Relaxed structures from a DFT study of a neutral Sc atom on Ga's site in clean GaN(0001)-2×2 with Ga adatoms

They can include metastable forms and reference structures, such as a clean host or a free molecule. Learned potentials proposed many of the starting structures, and made any amorphous part.

A slab (B3F9Ga62H9N60Sc), relaxed in r2SCAN+rVV10 with the first 45 atoms held:
144
Lattice="11.0051 0 0 -5.5026 9.5307 0 0 0 27.5" pbc="T T F"
F 0.544 0.077 6
F 2.546 1.078 6
F 7.915 2.021 6
F 6.047 3.254 6
F 8.049 4.255 6
F 2.412 5.198 6
F 0.545 6.431 6
F 2.546 7.432 6
F -3.091 8.375 6
B 1.834 0 6.457
B 7.337 3.177 6.457
B 1.834 6.354 6.457
H 7.337 0 6.987
H -0.917 1.588 6.987
H 4.586 1.588 6.987
H 1.834 3.177 6.987
H -0.917 4.765 6.987
H 4.585 4.765 6.987
H -3.668 6.354 6.987
H -0.917 7.942 6.987
H 4.585 7.942 6.987
N 1.834 0 7.997
N 7.337 0 7.997
N -0.917 1.588 7.997
N 4.586 1.588 7.997
N 1.834 3.177 7.997
N 7.337 3.177 7.997
N -0.917 4.765 7.997
N 4.585 4.765 7.997
N -3.668 6.354 7.997
N 1.834 6.354 7.997
N -0.917 7.942 7.997
N 4.585 7.942 7.997
Ga 3.668 0 8.635
Ga 9.171 0 8.635
Ga 0.917 1.588 8.635
Ga 6.42 1.588 8.635
Ga -1.834 3.177 8.635
Ga 3.668 3.177 8.635
Ga 0.917 4.765 8.635
Ga 6.42 4.765 8.635
Ga -1.834 6.354 8.635
Ga 3.668 6.354 8.635
Ga -4.585 7.942 8.635
Ga 0.917 7.942 8.635
N 0.914 1.594 10.592
N 6.418 1.583 10.581
N -1.833 3.183 10.575
N 3.676 3.179 10.567
N 0.912 4.768 10.575
N 6.416 4.771 10.575
N -1.835 6.355 10.573
N 3.674 6.353 10.581
N 0.914 7.948 10.575
N 6.414 7.928 10.575
N -1.819 9.529 10.575
N 3.663 9.525 10.567
Ga 4.586 1.587 11.232
Ga 10.069 1.59 11.22
Ga 1.842 3.193 11.22
Ga 7.331 3.18 11.216
Ga -0.916 4.764 11.232
Ga 4.592 4.77 11.233
Ga 7.335 6.347 11.233
Ga 1.834 6.36 11.216
Ga -0.911 7.94 11.233
Ga 4.586 7.941 11.232
Ga -3.658 9.514 11.203
Ga 1.827 9.527 11.233
N 9.997 1.587 13.146
N 1.881 3.255 13.146
N -3.623 9.452 13.136
N 4.58 1.59 13.176
N 7.314 3.186 13.166
N -0.915 4.763 13.176
N 4.605 4.78 13.175
N 7.341 6.329 13.175
N 1.838 6.378 13.166
N -0.898 7.926 13.175
N 4.587 7.947 13.176
N 1.812 9.521 13.175
Ga 6.419 1.59 13.814
Ga 3.689 3.2 13.817
Ga 9.139 3.183 13.812
Ga 0.928 4.796 13.812
Ga 6.421 4.764 13.848
Ga -1.833 6.352 13.819
Ga 3.668 6.356 13.814
Ga 0.918 7.941 13.847
Ga 6.431 7.915 13.812
Ga -1.816 9.507 13.812
Ga 3.638 9.525 13.817
Sc 0.918 1.587 13.869
N 9.165 0.005 15.756
N 6.425 1.589 15.752
N 3.667 3.185 15.756
N 9.165 3.172 15.753
N 0.924 4.768 15.753
N 6.42 4.765 15.814
N 3.666 6.35 15.752
N -1.837 6.358 15.755
N -4.578 7.94 15.753
N 0.917 7.942 15.814
N -1.836 9.524 15.753
N 0.917 1.588 15.969
Ga 7.348 0.026 16.428
Ga 4.585 1.588 16.404
Ga 7.348 3.152 16.428
Ga -0.917 4.765 16.404
Ga 4.558 4.769 16.428
Ga 1.85 6.331 16.428
Ga -3.653 6.377 16.428
Ga -0.945 7.94 16.428
Ga 4.586 7.943 16.404
Ga 10.029 1.589 16.465
Ga 1.863 3.229 16.465
Ga -3.639 9.48 16.465
N 4.582 1.588 18.275
N -0.915 4.762 18.275
N 4.587 7.945 18.275
N 7.351 0.024 18.398
N 10.041 1.589 18.429
N 1.858 3.218 18.43
N 7.351 3.153 18.398
N 4.558 4.765 18.398
N 1.848 6.33 18.399
N -3.655 6.378 18.398
N -0.945 7.943 18.398
N -3.645 9.49 18.43
Ga 0.917 1.589 18.659
Ga 6.42 4.766 18.718
Ga 0.917 7.942 18.718
Ga 3.69 0.022 19.167
Ga 6.395 1.589 19.152
Ga -1.825 3.207 19.166
Ga 3.69 3.155 19.165
Ga 0.887 4.773 19.167
Ga -1.822 6.333 19.151
Ga 3.681 6.375 19.152
Ga 6.39 7.935 19.167
Ga 3.677 9.501 19.166
Ga 4.602 1.589 20.812
Ga -0.926 4.78 20.812
Ga 4.576 7.928 20.812
